Relaxed structures from a DFT study of Ge on Si's site at the 90° Shockley partial in Si (Fd-3m)

They can include metastable forms and reference structures, such as a clean host or a free molecule. Learned potentials proposed many of the starting structures, and made any amorphous part.

The defect in the dipole's cell (GeSi575), relaxed in r2SCAN:
576
Lattice="18.8602 -18.9094 0.0129 21.0645 18.9094 -0.0214 0 0 15.3992" pbc="T T T"
Si 19.641 -16.149 0.018
Si 21.829 -15.348 0.019
Si 15.073 -12.995 0.015
Si 21.738 -12.99 0.014
Si 17.294 -12.201 0.017
Si 23.923 -12.161 0.012
Si 10.549 -9.864 0.017
Si 17.263 -9.836 0.013
Si 23.899 -9.819 0.008
Si 19.488 -9.051 0.012
Si 19.52 -6.691 0.012
Si 26.127 -6.699 0
Si 8.259 -5.882 0.01
Si 15.07 -5.896 0.005
Si 21.748 -5.902 0.008
Si 28.34 -5.933 0.023
Si 28.384 -3.588 0.031
Si 15.168 -3.529 0.004
Si 21.853 -3.543 0.009
Si 3.679 -2.757 0.02
Si 17.442 -2.756 0.005
Si 24.088 -2.753 0
Si 17.738 -0.406 0.013
Si 1.082 0.397 0.03
Si 19.977 0.398 -0.005
Si 20.256 2.748 0.007
Si 34.024 2.706 0.018
Si 7.34 2.791 0.001
Si 13.744 2.895 0.016
Si 22.505 3.543 0.008
Si 36.23 3.549 0.007
Si 15.953 3.605 0.007
Si 29.363 5.829 0.022
Si 16.015 5.94 0.009
Si 22.617 5.902 0.004
Si 31.61 6.644 0
Si 18.226 6.71 0.003
Si 24.862 6.678 0.007
Si 24.892 9.046 0.004
Si 11.643 9.062 -0.009
Si 18.248 9.057 0.005
Si 13.849 9.825 0.025
Si 20.456 9.849 -0.001
Si 27.127 9.832 0.017
Si 20.422 12.205 -0.003
Si 27.102 12.207 0.003
Si 16.021 12.94 -0.011
Si 22.63 12.995 -0.005
Si 22.536 15.354 -0.007
Si 18.105 16.134 -0.01
Si 3.348 -0.397 0.081
Si 7.63 0.428 0.071
Si 29.334 3.43 0.054
Si 13.827 12.158 0.058
Si 30.598 -2.859 0.159
Si 13.349 0.613 0.263
Si 31.137 -0.617 0.666
Si 11.135 0.617 1.254
Si 33.342 -0.608 1.663
Si 11.719 -3.424 1.806
Si 10.578 2.868 1.76
Si 16.328 -16.146 1.944
Si 18.528 -15.344 1.945
Si 18.424 -12.988 1.939
Si 25.024 -12.959 1.923
Si 13.898 -12.255 1.938
Si 20.631 -12.197 1.937
Si 13.893 -9.862 1.93
Si 20.598 -9.841 1.933
Si 27.187 -9.82 1.907
Si 16.133 -9.062 1.939
Si 29.405 -9.096 1.926
Si 9.431 -9.041 1.943
Si 22.806 -9.042 1.934
Si 29.401 -6.777 1.933
Si 16.167 -6.685 1.941
Si 22.835 -6.692 1.932
Si 9.435 -6.636 1.93
Si 18.414 -5.907 1.937
Si 25.05 -5.909 1.926
Si 11.687 -5.823 1.869
Si 25.141 -3.557 1.928
Si 4.833 -3.533 1.949
Si 18.519 -3.543 1.94
Si 33.749 -2.898 1.929
Si 20.77 -2.751 1.93
Si 14.057 -2.701 1.908
Si 21.046 -0.4 1.913
Si 27.612 -0.429 1.884
Si 23.318 0.39 1.863
Si 37.71 0.403 1.915
Si 23.62 2.739 1.918
Si 4.076 2.761 1.934
Si 16.965 2.756 1.937
Si 32.735 3.385 1.932
Si 19.191 3.547 1.934
Si 25.915 3.489 1.915
Si 6.227 3.608 1.905
Si 12.712 3.73 1.921
Si 32.722 5.801 1.921
Si 19.297 5.902 1.929
Si 25.989 5.866 1.921
Si 12.735 6.037 1.931
Si 14.95 6.739 1.935
Si 21.521 6.697 1.928
Si 8.342 6.767 1.862
Si 28.267 9.029 1.938
Si 14.954 9.066 1.945
Si 21.555 9.057 1.927
Si 17.153 9.847 1.929
Si 23.78 9.846 1.926
Si 17.117 12.19 1.928
Si 23.755 12.211 1.924
Si 19.309 12.988 1.923
Si 25.978 13.01 1.927
Si 19.211 15.339 1.915
Si 21.396 16.143 1.916
Si 21.082 18.502 1.926
Si 31.594 -6.013 2.021
Si 27.358 -2.786 1.957
Si 7.057 -2.705 1.957
Si 14.529 -0.373 2.009
Si 4.479 0.414 2.001
Si 16.747 0.401 1.961
Si 30.385 2.645 2.036
Si 28.251 6.629 1.96
Si 31.576 -3.69 2.091
Si 6.792 -0.339 2.107
Si 29.809 0.337 2.324
Si 11.233 -0.341 3.462
Si 34.253 0.336 3.679
Si 9.468 3.684 3.695
Si 26.09 -9.07 3.839
Si 12.776 -9.031 3.847
Si 26.093 -6.742 3.85
Si 12.792 -6.631 3.825
Si 24.076 -2.759 3.848
Si 10.659 -2.648 3.754
Si 24.295 -0.405 3.824
Si 36.566 -0.417 3.785
Si 1.103 0.405 3.846
Si 26.513 0.369 3.775
Si 33.988 2.703 3.829
Si 13.684 2.783 3.827
Si 22.523 3.54 3.845
Si 36.212 3.532 3.836
Si 22.629 5.904 3.847
Si 9.45 6.008 3.764
Si 24.876 6.682 3.844
Si 24.91 9.059 3.846
Si 20.413 12.194 3.848
Si 27.146 12.253 3.847
Si 22.62 12.985 3.846
Si 22.518 15.342 3.841
Si 18.108 16.145 3.838
Si 19.649 -16.146 3.869
Si 21.834 -15.342 3.87
Si 15.065 -13.011 3.858
Si 21.735 -12.991 3.862
Si 17.289 -12.213 3.861
Si 23.927 -12.194 3.857
Si 10.547 -9.871 3.863
Si 23.89 -9.851 3.855
Si 17.263 -9.848 3.859
Si 19.488 -9.06 3.858
Si 19.521 -6.7 3.857
Si 28.308 -6.041 3.854
Si 15.054 -5.87 3.864
Si 21.746 -5.905 3.856
Si 8.322 -5.803 3.864
Si 28.331 -3.734 3.863
Si 34.818 -3.612 3.881
Si 15.128 -3.492 3.869
Si 21.849 -3.55 3.852
Si 8.31 -3.388 3.854
Si 3.654 -2.765 3.865
Si 17.421 -2.743 3.866
Si 3.335 -0.405 3.87
Si 17.723 -0.393 3.921
Si 13.43 0.426 3.901
Si 19.995 0.396 3.872
Si 20.272 2.748 3.855
Si 26.985 2.697 3.877
Si 7.295 2.893 3.856
Si 15.9 3.554 3.857
Si 29.356 5.82 3.916
Si 15.992 5.906 3.859
Si 31.608 6.634 3.855
Si 18.208 6.688 3.853
Si 11.642 6.773 3.852
Si 18.237 9.039 3.851
Si 11.638 9.092 3.859
Si 13.857 9.815 3.878
Si 20.445 9.838 3.852
Si 27.15 9.86 3.855
Si 13.842 12.137 3.91
Si 16.019 12.955 3.862
Si 30.465 -2.872 4.025
Si 29.323 3.421 3.98
Si 7.703 0.603 4.123
Si 29.908 -0.621 4.531
Si 9.907 0.608 5.124
Si 27.693 -0.616 5.522
Si 10.445 2.852 5.628
Si 11.71 -3.434 5.739
Si 33.414 -0.432 5.714
Si 37.697 0.395 5.705
Si 8.357 6.748 5.714
Si 21.103 18.51 5.743
Si 16.302 -16.155 5.786
Si 18.51 -15.356 5.792
Si 18.413 -12.997 5.79
Si 25.023 -12.944 5.796
Si 13.941 -12.207 5.783
Si 20.622 -12.207 5.789
Si 20.587 -9.852 5.786
Si 13.915 -9.831 5.77
Si 27.194 -9.829 5.76
Si 22.795 -9.06 5.78
Si 29.4 -9.066 5.794
Si 9.429 -9.047 5.789
Si 16.151 -9.048 5.781
Si 16.181 -6.68 5.778
Si 22.817 -6.714 5.782
Si 29.397 -6.744 5.802
Si 9.433 -6.646 5.786
Si 31.602 -6.004 5.843
Si 18.426 -5.905 5.781
Si 25.027 -5.944 5.775
Si 11.681 -5.831 5.763
Si 4.817 -3.55 5.78
Si 25.089 -3.609 5.778
Si 18.532 -3.547 5.779
Si 27.299 -2.898 5.768
Si 20.782 -2.751 5.779
Si 33.704 -2.795 5.784
Si 7.027 -2.708 5.771
Si 14.018 -2.695 5.818
Si 21.064 -0.401 5.79
Si 4.318 0.408 5.822
Si 16.588 0.407 5.845
Si 23.303 0.403 5.771
Si 16.953 2.75 5.784
Si 4.08 2.773 5.783
Si 23.599 2.753 5.78
Si 19.187 3.539 5.775
Si 25.874 3.526 5.781
Si 32.86 3.507 5.786
Si 6.236 3.63 5.801
Si 12.658 3.584 5.754
Si 12.703 5.929 5.762
Si 19.295 5.898 5.776
Si 25.972 5.893 5.78
Si 32.785 5.88 5.775
Si 14.915 6.695 5.785
Si 21.523 6.688 5.773
Si 28.229 6.664 5.81
Si 14.937 9.035 5.8
Si 21.555 9.049 5.773
Si 28.258 9.05 5.787
Si 17.144 9.816 5.777
Si 23.78 9.834 5.772
Si 17.12 12.158 5.773
Si 23.75 12.199 5.768
Si 19.305 12.987 5.771
Si 25.971 12.995 5.769
Si 19.215 15.345 5.766
Si 21.403 16.147 5.767
Si 31.58 -3.682 5.896
Si 6.526 -0.374 5.883
Si 14.265 -0.334 5.946
Si 30.636 2.677 5.886
Si 31.23 0.369 6.175
Si 9.814 -0.373 7.309
Si 26.775 0.33 7.538
Si 10.408 -2.681 7.596
Si 24.452 -0.411 7.639
Si 34.518 0.37 7.601
Si 9.464 3.676 7.587
Si 9.442 5.999 7.641
Si 19.641 -16.149 7.718
Si 21.829 -15.347 7.719
Si 15.072 -12.996 7.714
Si 21.738 -12.99 7.713
Si 17.293 -12.201 7.716
Si 23.923 -12.161 7.712
Si 10.549 -9.864 7.716
Si 17.263 -9.836 7.712
Si 23.899 -9.82 7.708
Si 12.785 -9.052 7.697
Si 19.488 -9.051 7.711
Si 26.106 -9.039 7.685
Si 12.814 -6.666 7.675
Si 19.52 -6.691 7.711
Si 26.127 -6.699 7.7
Si 8.259 -5.882 7.709
Si 15.07 -5.896 7.705
Si 21.748 -5.902 7.708
Si 28.34 -5.933 7.722
Si 28.385 -3.588 7.73
Si 34.808 -3.634 7.684
Si 8.185 -3.509 7.698
Si 15.168 -3.53 7.704
Si 21.853 -3.543 7.708
Si 3.679 -2.757 7.72
Si 17.442 -2.756 7.704
Si 24.088 -2.753 7.7
Si 17.738 -0.406 7.712
Si 36.726 -0.411 7.663
Si 1.082 0.397 7.729
Si 19.976 0.398 7.694
Si 20.256 2.748 7.704
Si 27.024 2.691 7.667
Si 34.022 2.706 7.711
Si 7.34 2.791 7.701
Si 13.744 2.895 7.716
Si 29.334 3.43 7.741
Si 22.505 3.544 7.703
Si 36.229 3.549 7.703
Si 15.953 3.605 7.707
Si 29.363 5.828 7.721
Si 16.015 5.94 7.709
Si 22.617 5.902 7.703
Si 31.61 6.643 7.698
Si 11.646 6.74 7.683
Si 18.226 6.711 7.703
Si 24.862 6.678 7.706
Si 24.892 9.045 7.703
Si 11.643 9.062 7.69
Si 18.248 9.057 7.705
Si 13.849 9.825 7.725
Si 20.456 9.849 7.698
Si 27.126 9.832 7.712
Si 20.421 12.205 7.696
Si 27.102 12.207 7.7
Si 16.02 12.941 7.689
Si 22.63 12.995 7.695
Si 22.536 15.354 7.693
Si 18.104 16.134 7.689
Si 3.348 -0.397 7.781
Si 7.63 0.428 7.771
Si 13.827 12.158 7.758
Si 30.599 -2.86 7.855
Si 13.349 0.613 7.962
Si 31.137 -0.617 8.358
Si 11.135 0.617 8.954
Si 33.34 -0.607 9.361
Si 11.72 -3.423 9.505
Si 10.578 2.868 9.459
Si 16.325 -16.146 9.642
Si 18.526 -15.344 9.644
Si 18.423 -12.988 9.638
Si 25.024 -12.959 9.622
Si 13.897 -12.255 9.638
Si 20.631 -12.197 9.637
Si 13.893 -9.862 9.63
Si 20.598 -9.841 9.633
Si 27.187 -9.819 9.606
Si 16.133 -9.062 9.639
Si 29.405 -9.096 9.626
Si 9.431 -9.039 9.642
Si 22.806 -9.042 9.634
Si 29.401 -6.777 9.633
Si 16.167 -6.685 9.641
Si 22.835 -6.692 9.632
Si 9.435 -6.635 9.63
Si 18.414 -5.907 9.637
Si 25.05 -5.91 9.625
Si 11.687 -5.822 9.569
Si 25.141 -3.558 9.627
Si 4.833 -3.534 9.649
Si 18.518 -3.543 9.64
Si 33.749 -2.897 9.628
Si 20.769 -2.752 9.63
Si 14.057 -2.7 9.608
Si 21.045 -0.4 9.612
Si 27.612 -0.43 9.583
Si 23.316 0.389 9.562
Si 37.709 0.403 9.615
Si 23.614 2.739 9.615
Si 4.076 2.761 9.634
Si 16.966 2.756 9.636
Si 32.738 3.383 9.625
Si 19.192 3.546 9.633
Si 25.905 3.49 9.61
Si 6.227 3.608 9.605
Si 12.712 3.73 9.621
Si 32.721 5.8 9.62
Si 19.297 5.902 9.629
Si 25.988 5.868 9.621
Si 12.735 6.037 9.63
Si 14.95 6.739 9.634
Si 21.521 6.697 9.628
Si 8.342 6.768 9.562
Si 28.265 9.035 9.634
Si 14.954 9.066 9.645
Si 21.555 9.057 9.626
Si 17.153 9.848 9.629
Si 23.78 9.846 9.625
Si 17.117 12.19 9.627
Si 23.755 12.211 9.623
Si 19.309 12.988 9.622
Si 25.978 13.009 9.626
Si 19.211 15.339 9.615
Si 21.396 16.143 9.616
Si 21.081 18.502 9.626
Si 31.593 -6.012 9.721
Si 27.358 -2.787 9.657
Si 7.057 -2.705 9.656
Si 14.53 -0.372 9.709
Si 4.479 0.414 9.7
Si 16.747 0.402 9.66
Si 30.399 2.63 9.706
Si 28.248 6.637 9.655
Si 31.575 -3.687 9.79
Si 6.792 -0.339 9.806
Si 29.812 0.332 10.018
Si 11.234 -0.341 11.162
Si 34.251 0.335 11.378
Si 9.468 3.684 11.395
Si 26.09 -9.069 11.539
Si 12.779 -9.027 11.546
Si 26.093 -6.742 11.55
Si 12.794 -6.628 11.524
Si 24.072 -2.763 11.547
Si 10.659 -2.648 11.453
Si 24.288 -0.411 11.523
Si 36.565 -0.417 11.484
Si 1.103 0.405 11.546
Si 26.504 0.36 11.474
Si 33.986 2.701 11.528
Si 13.685 2.783 11.527
Si 22.522 3.54 11.544
Si 36.21 3.531 11.536
Si 22.628 5.904 11.547
Si 9.45 6.008 11.464
Si 24.875 6.684 11.543
Si 24.91 9.06 11.545
Si 20.413 12.194 11.548
Si 27.146 12.254 11.546
Si 22.62 12.985 11.546
Si 22.518 15.342 11.54
Si 18.108 16.145 11.538
Si 19.648 -16.146 11.569
Si 21.833 -15.342 11.57
Si 15.064 -13.011 11.558
Si 21.735 -12.991 11.562
Si 17.288 -12.214 11.561
Si 23.927 -12.194 11.557
Si 10.551 -9.864 11.563
Si 23.89 -9.851 11.555
Si 17.262 -9.849 11.559
Si 19.488 -9.061 11.558
Si 19.521 -6.701 11.556
Si 28.308 -6.04 11.554
Si 15.056 -5.868 11.564
Si 21.745 -5.906 11.555
Si 8.322 -5.803 11.564
Si 28.331 -3.733 11.563
Si 21.847 -3.552 11.551
Si 34.817 -3.612 11.58
Si 15.128 -3.491 11.569
Si 8.31 -3.388 11.554
Si 3.654 -2.766 11.564
Si 17.422 -2.742 11.566
Si 3.335 -0.405 11.57
Si 17.723 -0.393 11.621
Si 13.431 0.426 11.6
Si 19.995 0.396 11.571
Si 20.271 2.748 11.554
Si 26.947 2.687 11.576
Si 7.295 2.893 11.556
Si 15.901 3.554 11.557
Si 15.993 5.906 11.559
Si 29.356 5.86 11.614
Si 31.613 6.643 11.554
Si 18.208 6.688 11.552
Si 11.642 6.773 11.552
Si 18.237 9.038 11.55
Si 11.638 9.093 11.558
Si 13.856 9.816 11.578
Si 20.445 9.838 11.551
Si 27.149 9.861 11.554
Si 13.841 12.138 11.61
Si 16.019 12.955 11.562
Si 30.465 -2.87 11.725
Ge 29.321 3.423 11.687
Si 7.703 0.603 11.823
Si 29.908 -0.617 12.231
Si 9.907 0.608 12.823
Si 27.693 -0.615 13.221
Si 10.445 2.852 13.327
Si 11.71 -3.433 13.439
Si 33.417 -0.434 13.415
Si 37.696 0.395 13.404
Si 8.357 6.748 13.414
Si 21.102 18.51 13.442
Si 16.3 -16.155 13.486
Si 18.508 -15.357 13.492
Si 18.413 -12.998 13.489
Si 25.023 -12.944 13.496
Si 13.941 -12.206 13.483
Si 20.622 -12.208 13.488
Si 20.587 -9.852 13.486
Si 13.916 -9.83 13.47
Si 27.194 -9.828 13.459
Si 22.795 -9.06 13.479
Si 29.4 -9.065 13.494
Si 9.43 -9.046 13.49
Si 16.151 -9.047 13.481
Si 16.181 -6.68 13.478
Si 22.817 -6.714 13.481
Si 29.397 -6.743 13.502
Si 9.434 -6.644 13.486
Si 31.602 -6.002 13.543
Si 18.426 -5.905 13.481
Si 25.027 -5.944 13.475
Si 11.681 -5.83 13.463
Si 4.818 -3.551 13.48
Si 25.089 -3.609 13.477
Si 18.532 -3.547 13.479
Si 27.299 -2.898 13.468
Si 20.782 -2.751 13.479
Si 33.705 -2.796 13.484
Si 7.027 -2.708 13.47
Si 14.018 -2.695 13.518
Si 21.063 -0.402 13.49
Si 4.318 0.408 13.521
Si 16.589 0.407 13.545
Si 23.301 0.402 13.472
Si 16.954 2.75 13.484
Si 4.08 2.773 13.482
Si 23.593 2.753 13.483
Si 19.188 3.539 13.476
Si 25.865 3.527 13.485
Si 32.868 3.508 13.491
Si 6.236 3.63 13.5
Si 12.658 3.584 13.454
Si 12.703 5.929 13.462
Si 19.295 5.898 13.476
Si 25.972 5.893 13.479
Si 32.784 5.882 13.475
Si 14.915 6.695 13.484
Si 21.523 6.688 13.473
Si 28.226 6.672 13.514
Si 14.937 9.035 13.499
Si 21.555 9.049 13.473
Si 28.256 9.056 13.49
Si 17.144 9.816 13.476
Si 23.78 9.834 13.472
Si 17.12 12.158 13.472
Si 23.75 12.199 13.468
Si 19.305 12.987 13.471
Si 25.971 12.994 13.47
Si 19.215 15.345 13.466
Si 21.403 16.147 13.466
Si 31.579 -3.679 13.597
Si 6.526 -0.374 13.583
Si 14.266 -0.333 13.646
Si 30.657 2.668 13.621
Si 31.234 0.361 13.882
Si 9.814 -0.373 15.009
Si 26.776 0.33 15.237
Si 10.408 -2.681 15.296
Si 24.452 -0.411 15.339
Si 34.518 0.37 15.303
Si 9.464 3.676 15.287
Si 9.442 5.999 15.341
Si 12.785 -9.052 15.397
Si 26.106 -9.039 15.385
Si 12.814 -6.666 15.374
Si 34.809 -3.635 15.385
Si 8.185 -3.509 15.398
Si 36.727 -0.411 15.363
Si 27.025 2.691 15.366
Si 11.646 6.74 15.382
